Relaxed structures from a DFT study of the intrinsic stacking fault on (111) in a random diamond-cubic Ge0.75Sn0.25 alloy

They can include metastable forms and reference structures, such as a clean host or a free molecule. Learned potentials proposed many of the starting structures, and made any amorphous part.

The alloy (108 Ge and 36 Sn atoms), relaxed in r2SCAN:
144
Lattice="12.5235 -7.2305 0 0 14.4609 0 -2.0873 1.2051 20.4776" pbc="T T T"
Ge 6.185 -1.287 0.32
Ge 6.145 6.016 0.282
Sn 4.131 9.645 0.312
Sn 8.314 2.522 0.424
Sn 10.469 6.069 0.379
Ge 0.047 9.622 0.367
Ge 2.11 -1.195 0.523
Ge 10.608 -1.184 0.509
Ge 4.278 2.33 0.546
Ge 2.059 6.126 0.515
Ge 8.253 9.652 0.459
Ge 0.021 2.31 0.591
Ge 8.425 -4.666 2.945
Ge 0.084 9.541 2.873
Ge 2.034 -1.173 3.045
Sn 6.165 -1.208 2.955
Ge 10.632 -1.226 3.014
Ge 2.02 5.996 3.033
Sn 6.138 5.951 2.964
Ge 10.595 6.114 3.01
Ge 0.017 2.404 3.083
Ge 4.114 2.363 3.05
Ge 8.236 2.495 3.053
Sn 4.153 9.619 3.096
Ge 6.373 -3.645 3.831
Sn 10.494 3.613 3.757
Sn 8.444 7.327 3.842
Ge 1.961 10.905 3.769
Ge 10.51 -3.581 3.858
Ge 4.032 0.035 3.921
Sn 8.482 0.026 3.888
Ge 0.043 0.054 3.88
Ge 6.144 3.483 3.911
Ge 2.068 3.612 3.867
Ge 3.983 7.131 3.919
Ge 0.065 7.225 3.9
Ge 10.522 -3.603 6.388
Sn 6.427 -3.516 6.424
Ge 0.025 0.073 6.37
Ge 4.142 0.176 6.414
Ge 2.05 3.607 6.403
Ge 6.111 3.562 6.375
Ge -0.003 7.132 6.439
Ge 4.003 7.085 6.367
Ge 8.507 7.323 6.446
Sn 1.964 10.78 6.379
Ge 8.421 0.023 6.518
Sn 10.527 3.508 6.506
Ge 6.293 1.216 7.22
Ge 2.05 1.257 7.233
Ge 0.024 4.772 7.234
Ge 4.096 4.766 7.212
Sn 8.236 4.849 7.203
Sn 6.197 8.301 7.184
Ge 10.535 -5.97 7.285
Sn 4.144 -2.271 7.347
Ge 8.582 -2.333 7.283
Ge 2.015 8.298 7.323
Ge -0.015 12.229 7.273
Ge 10.513 1.043 7.376
Ge 8.54 -2.352 9.732
Ge 2.03 1.169 9.734
Ge 6.357 1.224 9.692
Ge 4.106 4.909 9.694
Ge 10.592 -6.039 9.805
Ge 10.483 1.108 9.848
Ge 0.014 4.786 9.76
Ge 2.005 8.4 9.837
Sn 6.109 8.383 9.932
Sn 0.004 12.063 9.871
Sn 8.306 4.837 9.963
Ge 4.084 12.044 9.973
Sn 4.183 2.44 10.519
Ge 2.052 6.009 10.506
Ge 8.408 2.276 10.597
Ge 0.066 2.41 10.644
Sn 8.451 -4.789 10.669
Sn 6.346 -1.235 10.674
Ge 10.514 -1.229 10.654
Ge 2.122 -1.12 10.724
Ge -0.05 9.549 10.66
Ge 3.978 9.68 10.743
Ge 6.074 5.926 10.821
Ge 10.45 6.139 10.79
Ge 10.346 -1.321 13.132
Sn 2.149 6.016 13.138
Ge -0.117 9.726 13.135
Ge 1.986 -1.126 13.18
Ge -0.022 2.39 13.173
Sn 8.34 2.36 13.247
Ge 4.235 9.639 13.217
Ge 6.39 -1.35 13.315
Sn 4.21 2.494 13.293
Ge 6.27 6.053 13.277
Ge 10.428 6.095 13.267
Ge 8.368 9.607 13.289
Ge 10.43 -3.664 13.905
Ge -0.036 0.03 14.035
Ge 8.342 7.235 13.996
Ge 4.283 7.298 14.023
Ge 8.386 -0.154 14.121
Sn 4.215 -0.135 14.143
Ge 1.979 3.571 14.093
Ge 10.47 3.715 14.079
Sn -0.145 7.295 14.069
Ge 6.307 10.764 14.087
Sn 2.054 10.858 14.114
Ge 6.297 3.765 14.222
Sn 10.39 -3.513 16.501
Ge 2.18 3.639 16.546
Ge 0.063 14.336 16.511
Ge 8.396 -0.007 16.597
Ge 10.443 3.601 16.611
Sn 8.22 7.144 16.645
Ge 6.21 10.864 16.597
Ge 4.301 -0.105 16.742
Ge 6.283 3.543 16.689
Sn 4.111 7.273 16.651
Ge -0.055 7.455 16.681
Ge 2.057 10.911 16.78
Ge 6.34 1.141 17.348
Ge 8.22 -2.341 17.396
Sn 10.549 -6.077 17.532
Sn 2.128 1.176 17.504
Ge 10.393 1.24 17.499
Ge 4.207 4.728 17.465
Ge 8.349 4.652 17.508
Sn 0.125 4.978 17.475
Ge 1.956 8.546 17.525
Ge 4.198 12.019 17.507
Ge -0.05 12.057 17.479
Ge 6.2 8.582 17.572
Ge 4.217 -2.409 19.992
Sn 6.309 1.105 20.002
Ge 10.478 1.24 20.035
Ge 8.464 4.766 20.001
Ge 4.055 4.851 19.974
Ge 1.997 8.362 20.004
Ge -0.105 12.159 20
Sn 8.376 -2.459 20.051
Ge 6.121 8.504 20.065
Ge 2.068 1.181 20.16
Ge -1.924 1.253 20.165
Sn 0.033 4.814 20.245

The alloy (108 Ge and 36 Sn atoms), relaxed in r2SCAN:
144
Lattice="12.5235 -7.2305 0 0 14.4609 0 0 -2.4102 20.4782" pbc="T T T"
Ge 8.297 2.551 0.341
Sn 6.229 6.005 0.267
Ge 2.133 6.106 0.428
Ge 10.456 6.092 0.395
Ge 8.194 9.593 0.354
Sn 0.048 9.741 0.378
Ge 4.141 9.709 0.437
Ge 6.143 -1.298 0.486
Ge 2.117 -1.216 0.546
Sn 10.504 -1.177 0.479
Ge 0.041 2.228 0.555
Ge 4.303 2.281 0.558
Ge 2.162 5.963 2.91
Ge 10.522 6.181 2.907
Sn 8.225 -4.812 2.978
Ge 6.155 -1.263 3.013
Ge 0.159 2.35 3.044
Sn 8.237 2.368 3
Ge 0.172 9.745 3.007
Ge 4.105 9.701 2.989
Ge 2.113 -1.207 3.062
Ge 10.342 -1.13 3.091
Ge 4.152 2.317 3.059
Sn 6.234 5.987 3.062
Ge 4.063 7.316 3.746
Ge 2.159 3.589 3.85
Sn 10.549 3.727 3.848
Ge 8.458 7.191 3.796
Sn 0.053 7.254 3.796
Ge 6.093 -3.574 3.917
Sn 10.555 -3.6 3.917
Ge 8.211 -0.138 3.86
Ge 0.074 0.007 3.876
Ge 4.15 -0.031 3.907
Ge 6.071 3.519 3.947
Ge 2.133 10.912 3.876
Ge 8.183 -0.056 6.339
Ge 6.217 -3.438 6.412
Ge 0.087 -0.001 6.401
Ge 4.131 -0.018 6.429
Ge 2.086 3.511 6.408
Ge 6.086 3.478 6.386
Sn 4.064 7.178 6.361
Sn 8.518 7.328 6.397
Ge 2.113 10.924 6.371
Ge 10.5 -3.596 6.535
Ge 10.601 3.712 6.45
Sn 0.083 7.135 6.537
Ge 4.133 -2.362 7.248
Ge 8.371 -2.394 7.215
Ge 2.106 1.16 7.24
Ge 6.179 1.151 7.209
Sn 10.301 1.237 7.199
Sn 8.289 4.693 7.179
Ge 10.667 -5.954 7.284
Ge 4.091 4.693 7.314
Ge 2.082 8.618 7.266
Sn 6.24 8.576 7.345
Ge 0.101 12.103 7.302
Ge 0.08 4.655 7.367
Ge 10.627 -5.967 9.735
Ge 4.117 -2.448 9.74
Ge 8.443 -2.385 9.689
Ge 6.193 1.291 9.69
Ge 2.098 1.173 9.769
Ge 0.051 4.717 9.841
Ge 4.084 4.788 9.835
Ge 0.155 12.037 9.816
Sn 8.2 4.77 9.924
Sn 2.1 8.447 9.862
Sn 10.385 1.223 9.963
Ge 6.176 8.429 9.973
Sn 6.271 -1.177 10.52
Ge 4.142 2.393 10.505
Ge 10.503 -1.342 10.593
Ge 2.155 -1.209 10.647
Sn 8.437 -4.847 10.673
Ge 0.076 2.384 10.67
Ge 2.032 5.936 10.665
Ge 6.068 6.058 10.734
Sn 10.536 6.059 10.674
Ge 4.212 9.725 10.72
Ge 8.154 2.314 10.818
Ge 0.021 9.744 10.78
Sn 4.245 2.392 13.141
Ge 1.963 6.112 13.143
Ge 12.436 -4.938 13.158
Sn 10.444 -1.26 13.248
Ge 2.069 -1.232 13.172
Ge 6.326 6.012 13.208
Ge 4.071 9.721 13.171
Ge 8.48 -4.965 13.314
Sn 6.305 -1.132 13.29
Ge 8.351 2.442 13.27
Ge 10.45 5.998 13.291
Ge 0.003 9.704 13.256
Ge 12.521 -7.291 13.911
Ge 10.438 3.617 13.95
Ge 2.054 10.876 14.045
Sn 6.298 -3.762 14.139
Ge 10.467 -3.768 14.147
Ge 4.074 -0.058 14.088
Sn 1.958 3.68 14.077
Ge 6.367 3.68 14.052
Sn 4.15 7.243 14.077
Ge 8.381 7.153 14.092
Ge 0.035 7.34 14.112
Ge 8.395 0.151 14.194
Sn 12.482 -7.152 16.506
Ge 4.276 0.004 16.539
Ge 2.159 10.731 16.531
Ge 10.47 -3.617 16.631
Ge 8.372 -0.066 16.65
Sn 10.324 3.525 16.577
Ge 8.282 7.257 16.607
Ge 6.373 -3.728 16.736
Sn 6.199 3.661 16.695
Ge 2.058 3.857 16.691
Ge 0.009 7.242 16.664
Ge 4.159 7.313 16.725
Ge 8.387 -2.455 17.333
Ge 10.31 -5.975 17.381
Sn 2.224 1.359 17.435
Sn 4.226 -2.446 17.548
Ge 12.493 -2.371 17.492
Ge 6.303 1.084 17.453
Ge 10.399 1.073 17.52
Ge 4.053 4.996 17.548
Ge 8.339 4.957 17.53
Ge 6.25 8.409 17.541
Ge 2.096 8.451 17.487
Sn 0.098 11.97 17.558
Sn 10.433 -6.195 20.022
Sn 8.23 -2.353 19.975
Ge 6.201 1.08 19.963
Ge 10.346 1.306 20.023
Ge 0.112 4.834 20.001
Ge 8.416 4.873 20.004
Ge 4.075 4.96 20.04
Ge 2.2 8.575 20.006
Ge 6.196 8.405 20.051
Ge 4.135 -2.459 20.22
Sn 2.16 1.15 20.193
Ge 0.079 11.962 20.205

The alloy (108 Ge and 36 Sn atoms), relaxed in r2SCAN:
144
Lattice="12.5235 -7.2305 0 0 14.4609 0 2.0873 1.2051 20.4792" pbc="T T T"
Ge 10.337 6.012 0.327
Ge 10.556 -1.128 0.352
Sn 12.475 2.438 0.404
Ge 6.2 5.976 0.409
Ge 4.173 9.589 0.366
Sn 8.226 9.574 0.381
Ge 12.549 -4.898 0.507
Ge 6.215 -1.242 0.484
Ge 8.314 2.548 0.463
Ge 2.139 6.12 0.497
Sn 2.14 13.271 0.458
Ge 4.368 2.372 0.579
Ge 4.249 9.541 2.869
Ge 12.616 -4.675 2.976
Ge 6.201 -1.176 3.015
Sn 10.359 -1.17 2.972
Ge 8.246 2.409 2.995
Ge 12.408 2.484 3.04
Ge 6.184 5.948 2.97
Ge 2.247 6.037 3.006
Sn 10.31 5.952 2.996
Ge 4.241 2.416 3.078
Sn 8.318 9.606 3.144
Ge 2.262 13.338 3.07
Ge 10.549 -3.629 3.811
Ge 2.182 3.661 3.837
Sn 2.139 10.829 3.775
Ge 6.125 10.911 3.767
Sn 12.655 0.044 3.944
Ge 4.234 0.064 3.888
Ge 8.193 0.064 3.868
Ge 10.306 3.471 3.887
Ge 6.245 3.621 3.904
Ge 8.129 7.107 3.909
Ge 4.241 7.213 3.862
Sn 12.623 7.322 3.872
Sn 10.599 -3.504 6.409
Ge 4.201 0.081 6.376
Ge 8.309 0.187 6.38
Ge 2.181 3.631 6.376
Ge 6.223 3.611 6.427
Ge 10.277 3.551 6.359
Ge 4.173 7.125 6.42
Ge 8.156 7.072 6.358
Sn 6.125 10.785 6.377
Ge 12.678 7.32 6.468
Sn 2.167 10.732 6.521
Ge 12.594 0.029 6.555
Ge 10.456 1.214 7.225
Ge 6.224 1.258 7.237
Ge 4.194 4.774 7.243
Ge 8.27 4.762 7.215
Sn 12.395 4.842 7.206
Sn 10.355 8.306 7.157
Sn 8.308 -2.26 7.329
Ge 12.759 -2.337 7.281
Ge 2.184 1.267 7.292
Ge 6.179 8.299 7.317
Ge 4.148 12.233 7.272
Ge 2.171 8.268 7.386
Ge 12.722 -2.355 9.732
Ge 6.206 1.167 9.736
Ge 10.526 1.223 9.697
Ge 8.282 4.906 9.689
Ge 2.244 1.196 9.816
Ge 4.185 4.785 9.77
Ge 6.174 8.402 9.834
Ge 2.14 8.333 9.855
Sn 10.28 8.385 9.906
Sn 4.181 12.063 9.869
Ge 8.254 -2.41 9.964
Sn 12.48 4.837 9.966
Sn 8.356 2.44 10.517
Ge 6.229 6.008 10.494
Ge 12.587 2.275 10.592
Sn 12.618 -4.788 10.67
Sn 10.526 -1.242 10.668
Ge 6.294 -1.118 10.731
Ge 4.249 2.408 10.656
Ge 2.168 6.001 10.672
Ge 4.124 9.551 10.669
Ge 8.157 9.681 10.727
Ge 10.246 5.93 10.805
Ge 2.11 13.368 10.793
Sn 6.327 6.012 13.122
Ge 4.053 9.728 13.145
Ge 6.158 -1.125 13.192
Ge 4.168 2.385 13.191
Sn 12.52 2.365 13.241
Ge 2.005 5.914 13.155
Ge 8.418 9.633 13.202
Ge 12.538 -4.849 13.294
Ge 10.576 -1.361 13.311
Sn 8.386 2.488 13.284
Ge 10.44 6.056 13.254
Ge 2.092 13.326 13.272
Ge 2.09 3.559 13.904
Ge 12.517 7.229 13.955
Ge 8.451 7.29 14.012
Ge 10.47 -3.701 14.112
Sn 8.401 -0.144 14.124
Ge 12.556 -0.142 14.124
Ge 4.143 0.03 14.087
Ge 6.171 3.577 14.101
Sn 4.049 7.298 14.08
Sn 6.239 10.847 14.089
Ge 2.118 10.95 14.102
Ge 10.467 3.77 14.194
Sn 2.051 3.703 16.495
Ge 10.359 -3.605 16.641
Ge 4.242 -0.126 16.589
Ge 12.558 0.01 16.599
Ge 6.385 3.651 16.557
Sn 12.385 7.124 16.58
Sn 8.275 7.251 16.641
Ge 2.085 10.832 16.648
Ge 8.485 -0.11 16.717
Ge 10.439 3.552 16.653
Ge 4.154 7.464 16.697
Ge 6.247 10.895 16.74
Ge 12.399 -2.339 17.341
Ge 10.488 1.17 17.347
Ge 8.323 -2.422 17.537
Sn 2.144 1.137 17.544
Sn 6.352 1.193 17.506
Ge 8.408 4.731 17.524
Ge 12.475 4.66 17.5
Sn 4.316 4.975 17.456
Ge 2.061 8.456 17.495
Ge 10.375 8.526 17.537
Ge 4.166 12.01 17.486
Ge 6.168 8.561 17.561
Ge 8.204 -2.372 20.034
Sn 12.592 -2.388 19.967
Sn 10.446 1.257 20.007
Ge 12.412 4.872 19.992
Ge 10.342 8.309 20.008
Ge 2.155 8.396 20.016
Ge 4.252 12.003 19.996
Ge 8.346 4.822 20.073
Ge 6.263 8.438 20.061
Ge 6.383 1.287 20.153
Sn 4.288 4.791 20.218
Ge 14.511 8.429 20.181

The alloy (108 Ge and 36 Sn atoms), relaxed in r2SCAN:
144
Lattice="12.5235 -7.2305 0 0 14.4609 0 0 -2.4102 20.481" pbc="T T T"
Ge 8.308 4.789 0.215
Sn 6.28 8.441 0.302
Ge 8.183 -2.46 0.353
Ge 4.184 -2.412 0.448
Ge 0.029 4.901 0.426
Ge 2.159 8.459 0.355
Sn 0.049 12.035 0.421
Sn 10.464 1.232 0.451
Ge 6.098 1.273 0.487
Ge 4.269 4.87 0.452
Ge 10.499 8.306 0.452
Ge 2.087 1.106 0.606
Ge 0.143 4.73 2.896
Sn 8.241 4.832 2.892
Ge 2.163 8.529 2.868
Ge 10.547 -6.181 2.951
Ge 4.144 -2.362 3.007
Sn 8.219 -2.346 2.984
Ge 6.138 1.253 3.007
Ge 4.121 4.802 2.955
Ge 2.099 1.174 3.1
Ge 10.335 1.154 3.07
Sn 6.23 8.503 3.082
Ge 0.188 12.076 3.057
Sn 0.053 7.193 3.736
Ge 4.059 7.156 3.733
Sn 10.539 -3.69 3.85
Ge 2.124 3.567 3.837
Ge 6.078 3.596 3.829
Ge 8.456 7.299 3.774
Ge 2.175 10.858 3.837
Ge 0.077 -0.048 3.904
Ge 4.146 -0.009 3.889
Ge 8.215 0.144 3.853
Sn 10.558 3.625 3.888
Ge 6.096 -3.493 3.994
Ge 8.184 0.001 6.347
Ge 6.078 3.505 6.318
Ge 0.086 -0.001 6.434
Ge 4.13 -0.011 6.435
Ge 2.075 3.51 6.417
Sn 4.058 7.157 6.365
Sn 8.511 7.335 6.394
Ge 2.125 10.912 6.36
Ge 10.504 -3.601 6.503
Ge 6.22 -3.407 6.48
Ge 10.591 3.698 6.497
Sn 0.076 7.133 6.499
Ge 8.388 -2.363 7.205
Ge 6.17 1.186 7.197
Sn 10.314 1.23 7.249
Sn 8.273 4.696 7.176
Ge 10.659 -5.951 7.292
Ge 4.121 -2.35 7.276
Ge 2.105 1.161 7.26
Ge 4.09 4.683 7.316
Ge 2.074 8.607 7.255
Ge 0.105 12.094 7.307
Ge 0.071 4.66 7.357
Sn 6.233 8.58 7.355
Ge 10.62 -5.96 9.739
Ge 8.457 -2.368 9.683
Ge 6.187 1.319 9.68
Ge 4.108 -2.439 9.764
Ge 2.1 1.178 9.787
Ge 0.042 4.724 9.836
Ge 4.09 4.781 9.838
Ge 0.162 12.035 9.824
Sn 8.193 4.78 9.921
Sn 2.099 8.442 9.853
Sn 10.396 1.22 10.001
Ge 6.171 8.432 9.983
Sn 6.276 -1.155 10.493
Ge 4.141 2.399 10.528
Ge 10.505 -1.339 10.621
Sn 8.434 -4.832 10.676
Ge 2.151 -1.2 10.674
Ge 0.07 2.394 10.667
Ge 2.034 5.933 10.654
Ge 6.065 6.064 10.744
Sn 10.536 6.063 10.666
Ge 4.203 9.725 10.727
Ge 8.155 2.325 10.814
Ge 0.034 9.748 10.794
Ge 1.969 6.107 13.132
Ge 12.428 -4.928 13.152
Ge 2.067 -1.228 13.201
Sn 4.247 2.399 13.163
Ge 6.33 6.014 13.216
Ge 4.064 9.712 13.182
Ge 8.479 -4.958 13.323
Sn 10.437 -1.257 13.271
Sn 6.306 -1.112 13.264
Ge 8.356 2.446 13.267
Ge 10.45 5.999 13.285
Ge 0.012 9.702 13.268
Ge 12.512 -7.278 13.909
Ge 10.444 3.616 13.949
Sn 6.291 -3.742 14.11
Ge 4.082 -0.055 14.103
Sn 1.949 3.679 14.079
Ge 6.379 3.681 14.057
Sn 4.15 7.227 14.092
Ge 8.386 7.153 14.1
Ge 0.045 7.328 14.107
Ge 2.056 10.869 14.071
Ge 10.467 -3.765 14.162
Ge 8.385 0.158 14.206
Sn 12.459 -7.136 16.499
Ge 10.463 -3.612 16.649
Ge 4.29 0.005 16.556
Sn 10.337 3.513 16.575
Ge 8.282 7.255 16.623
Ge 2.161 10.702 16.56
Ge 6.36 -3.709 16.702
Ge 8.364 -0.054 16.668
Sn 6.227 3.648 16.696
Ge 2.049 3.832 16.694
Ge 0.025 7.208 16.652
Ge 4.164 7.264 16.746
Ge 8.371 -2.445 17.332
Ge 10.293 -5.959 17.409
Sn 2.219 1.336 17.426
Ge 12.497 -2.384 17.527
Ge 10.43 1.049 17.491
Ge 6.303 1.105 17.503
Ge 4.068 4.921 17.548
Ge 8.362 4.944 17.541
Ge 2.1 8.396 17.491
Ge 6.243 8.434 17.498
Sn 0.101 11.991 17.529
Sn 4.217 -2.444 17.551
Sn 10.398 -6.051 20.047
Sn 8.194 -2.417 19.957
Ge 6.213 1.191 20.012
Ge 10.382 1.248 19.956
Ge 0.111 4.842 20.036
Ge 4.113 4.77 20.016
Ge 8.467 4.768 19.995
Ge 2.203 8.402 19.987
Ge 6.19 8.505 19.966
Ge 0.075 -2.348 20.148
Ge 4.106 -2.426 20.209
Sn 2.15 1.154 20.169

The alloy (108 Ge and 36 Sn atoms), relaxed in r2SCAN:
144
Lattice="12.5235 -7.2305 0 0 14.4609 0 2.0873 1.2051 20.4827" pbc="T T T"
Ge 8.324 4.789 0.23
Ge 8.203 -2.429 0.346
Ge 2.173 8.384 0.349
Sn 6.262 8.417 0.281
Ge 4.2 -2.38 0.366
Sn 12.513 4.778 0.422
Ge 12.544 -2.31 0.464
Ge 2.115 1.132 0.543
Ge 6.127 1.295 0.5
Sn 10.488 1.253 0.481
Ge 4.297 4.885 0.508
Ge 10.441 8.337 0.472
Ge 12.571 -2.519 2.948
Sn 8.312 4.817 2.923
Ge 2.174 8.293 2.856
Ge 4.228 12.172 2.872
Sn 8.337 -2.316 2.977
Ge 2.22 1.23 3.007
Ge 6.226 1.279 3.032
Ge 4.174 4.808 3.041
Ge 10.376 8.457 2.977
Ge 10.361 1.259 3.117
Ge 12.424 4.706 3.055
Sn 6.174 8.437 3.055
Ge 10.516 -3.64 3.696
Sn 2.158 10.775 3.705
Ge 4.228 0.031 3.82
Ge 2.131 3.588 3.821
Sn 12.564 7.231 3.839
Ge 6.149 10.948 3.788
Sn 12.529 -0.044 3.881
Ge 8.293 0.181 3.912
Ge 6.154 3.6 3.924
Ge 10.422 3.57 3.913
Ge 4.079 7.113 3.945
Ge 8.375 7.288 3.872
Sn 10.58 -3.517 6.331
Ge 4.199 0.068 6.345
Ge 8.218 7.119 6.341
Ge 8.324 0.21 6.43
Ge 2.17 3.616 6.381
Ge 10.298 3.584 6.393
Sn 6.149 10.808 6.401
Ge 12.588 0.019 6.528
Ge 6.203 3.609 6.454
Ge 4.126 7.1 6.484
Ge 12.675 7.307 6.459
Sn 2.168 10.725 6.476
Ge 10.473 1.233 7.24
Ge 6.213 1.255 7.25
Ge 8.267 4.789 7.192
Sn 12.422 4.845 7.245
Sn 10.388 8.328 7.206
Ge 12.734 -2.349 7.253
Ge 2.182 1.251 7.277
Ge 4.174 4.755 7.289
Ge 6.182 8.295 7.287
Ge 4.139 12.229 7.258
Sn 8.338 -2.25 7.353
Ge 2.144 8.276 7.399
Ge 12.701 -2.358 9.711
Ge 6.194 1.163 9.747
Ge 10.535 1.234 9.709
Ge 8.273 4.924 9.675
Ge 2.243 1.187 9.807
Ge 4.175 4.776 9.804
Ge 6.175 8.395 9.816
Ge 2.118 8.34 9.866
Sn 10.292 8.402 9.945
Sn 4.174 12.058 9.854
Ge 8.265 -2.41 9.984
Sn 12.491 4.836 9.998
Sn 8.35 2.45 10.496
Ge 6.223 6.01 10.511
Ge 12.579 2.278 10.633
Sn 12.633 -4.781 10.68
Sn 10.527 -1.232 10.684
Ge 6.286 -1.127 10.727
Ge 4.235 2.397 10.674
Ge 2.142 5.997 10.665
Ge 4.122 9.546 10.652
Ge 8.148 9.678 10.737
Ge 10.243 5.934 10.804
Ge 2.118 13.366 10.801
Sn 6.332 6.02 13.145
Ge 4.059 9.725 13.13
Ge 6.148 -1.134 13.188
Ge 4.156 2.379 13.208
Ge 1.984 5.909 13.151
Ge 8.414 9.632 13.213
Ge 12.547 -4.846 13.297
Ge 10.573 -1.35 13.325
Sn 12.519 2.362 13.278
Sn 8.382 2.497 13.265
Ge 10.444 6.06 13.256
Ge 2.1 13.321 13.275
Ge 2.085 3.566 13.929
Ge 12.532 7.232 13.95
Ge 8.468 7.297 14.039
Ge 10.478 -3.697 14.102
Sn 8.385 -0.133 14.109
Ge 4.142 0.022 14.097
Ge 6.166 3.574 14.098
Sn 4.03 7.295 14.061
Sn 6.236 10.845 14.103
Ge 2.134 10.946 14.105
Ge 12.555 -0.147 14.161
Ge 10.46 3.776 14.196
Sn 2.041 3.708 16.523
Ge 10.38 -3.592 16.622
Ge 4.243 -0.141 16.597
Ge 12.552 0.008 16.643
Ge 6.377 3.644 16.551
Sn 12.431 7.133 16.575
Ge 2.113 10.825 16.649
Ge 8.462 -0.096 16.702
Ge 10.441 3.565 16.653
Sn 8.321 7.264 16.676
Ge 4.128 7.456 16.673
Ge 6.255 10.886 16.76
Ge 10.465 1.18 17.331
Ge 12.39 -2.339 17.404
Sn 4.315 4.977 17.446
Ge 8.347 -2.417 17.505
Sn 6.322 1.19 17.521
Ge 8.392 4.73 17.511
Ge 12.507 4.658 17.461
Ge 2.055 8.463 17.521
Ge 6.157 8.527 17.517
Ge 10.449 8.555 17.535
Ge 4.18 12.002 17.524
Sn 2.177 1.147 17.579
Ge 12.452 4.851 19.914
Sn 12.492 -2.418 20.039
Ge 8.302 -2.343 19.971
Sn 10.305 1.225 19.959
Ge 8.312 4.821 20.031
Ge 6.207 8.357 19.977
Ge 10.544 8.379 19.987
Ge 2.192 8.453 20.033
Ge 4.277 11.994 20.032
Ge 6.223 1.222 20.162
Ge 2.137 1.273 20.211
Sn 4.248 4.817 20.194

The alloy (108 Ge and 36 Sn atoms), relaxed in r2SCAN:
144
Lattice="12.5235 -7.2305 0 0 14.4609 0 -2.0873 1.2051 20.4789" pbc="T T T"
Ge 8.303 4.782 0.188
Ge 8.217 -2.48 0.326
Sn 6.253 8.416 0.314
Ge 4.173 -2.396 0.409
Sn 10.524 1.206 0.422
Ge 2.115 8.413 0.39
Sn 0.035 12.06 0.394
Ge 6.088 1.286 0.469
Ge -0.004 4.947 0.535
Ge 4.264 4.884 0.486
Ge 10.509 8.359 0.453
Ge 2.085 1.123 0.597
Sn 8.244 4.729 2.846
Sn 8.361 -2.516 2.949
Ge 4.118 -2.341 2.939
Ge 2.016 8.417 2.93
Ge 10.662 -5.987 2.95
Ge 10.618 1.089 3.031
Ge 6.094 1.273 2.98
Ge 4.088 4.829 3.001
Ge 0.171 12.135 3.02
Ge 2.1 1.222 3.086
Ge 0.04 4.847 3.057
Sn 6.078 8.482 3.088
Ge 2.138 10.816 3.704
Ge 6.097 -3.483 3.812
Ge 6.057 3.592 3.848
Sn 10.596 3.561 3.781
Ge 10.592 -3.671 3.878
Ge 0.096 0.017 3.868
Ge 4.124 0.02 3.861
Sn 8.336 0.121 3.876
Ge 2.068 3.611 3.85
Ge 0.065 7.179 3.931
Ge 3.946 7.155 3.854
Sn 8.489 7.326 3.871
Ge 6.096 3.574 6.345
Ge 3.977 7.101 6.338
Sn 2.03 10.763 6.345
Ge 10.543 -3.629 6.416
Sn 6.363 -3.481 6.414
Ge 0.029 0.072 6.374
Ge 4.165 0.166 6.397
Ge 2.047 3.61 6.408
Ge 8.397 0.045 6.52
Sn 10.5 3.522 6.532
Ge 0.002 7.121 6.477
Ge 8.527 7.307 6.484
Sn 6.195 8.312 7.142
Ge 8.567 -2.334 7.237
Ge 6.283 1.233 7.234
Ge 2.064 1.253 7.22
Ge 4.089 4.781 7.196
Sn 8.207 4.846 7.243
Ge 0.015 12.206 7.225
Ge 10.545 -5.983 7.326
Ge 0.027 4.765 7.276
Ge 2.015 8.302 7.344
Sn 4.127 -2.245 7.423
Ge 10.503 1.047 7.372
Ge 8.536 -2.352 9.698
Ge 2.04 1.166 9.728
Ge 6.351 1.241 9.707
Ge 4.106 4.919 9.679
Ge 10.598 -6.043 9.835
Ge 10.478 1.106 9.844
Ge 0.018 4.782 9.796
Sn 0.027 12.051 9.832
Ge 2.008 8.401 9.856
Sn 6.11 8.391 9.897
Sn 8.301 4.835 9.998
Ge 4.078 12.056 10.035
Sn 4.179 2.455 10.52
Ge 2.064 6.009 10.521
Ge 8.412 2.273 10.615
Sn 8.446 -4.782 10.66
Sn 6.359 -1.228 10.68
Ge 10.503 -1.23 10.652
Ge 2.109 -1.114 10.743
Ge 0.08 2.399 10.662
Ge -0.052 9.548 10.658
Ge 6.065 5.941 10.815
Ge 10.477 6.12 10.779
Ge 3.99 9.673 10.752
Ge 10.336 -1.316 13.135
Ge -0.118 9.723 13.133
Ge 1.972 -1.129 13.196
Ge -0.012 2.378 13.193
Sn 2.17 6.012 13.154
Ge 4.249 9.628 13.223
Ge 6.397 -1.348 13.324
Sn 8.345 2.362 13.264
Sn 4.205 2.501 13.29
Ge 6.265 6.064 13.27
Ge 10.449 6.081 13.257
Ge 8.362 9.614 13.282
Ge 10.432 -3.664 13.887
Ge 8.357 7.23 13.944
Sn 4.208 -0.132 14.121
Ge 1.979 3.571 14.116
Ge 10.478 3.713 14.103
Sn -0.135 7.287 14.051
Ge 4.291 7.301 14.068
Sn 2.063 10.843 14.094
Ge 6.302 10.768 14.111
Ge -0.039 14.481 14.083
Ge 8.378 -0.144 14.152
Ge 6.292 3.775 14.208
Sn 10.387 -3.515 16.475
Ge 8.372 0.011 16.633
Ge 2.177 3.638 16.57
Ge 10.457 3.591 16.645
Sn 8.247 7.13 16.574
Ge 6.202 10.876 16.633
Ge 0.062 14.311 16.573
Ge 4.276 -0.095 16.715
Ge 6.269 3.564 16.671
Sn 4.139 7.275 16.709
Ge -0.035 7.441 16.662
Ge 2.076 10.882 16.75
Ge 6.285 1.175 17.35
Ge 8.229 -2.336 17.381
Sn 10.53 -6.072 17.521
Sn 2.124 1.178 17.532
Ge 10.417 1.217 17.486
Ge 4.202 4.726 17.498
Ge 8.34 4.661 17.485
Sn 0.111 4.97 17.472
Ge 1.966 8.537 17.546
Ge 0.006 11.996 17.504
Ge 4.159 12.045 17.513
Ge 6.28 8.567 17.558
Ge 8.295 4.851 19.949
Ge 4.108 -2.353 19.982
Sn 8.345 -2.411 20.011
Sn 6.117 1.201 19.986
Ge 4.109 4.817 20.002
Ge -1.966 8.429 19.981
Ge 1.999 8.38 20.017
Ge 6.384 8.394 20.019
Ge 0.099 11.993 20.007
Ge -2.018 1.294 20.136
Ge 2.01 1.205 20.179
Sn 0.028 4.81 20.231
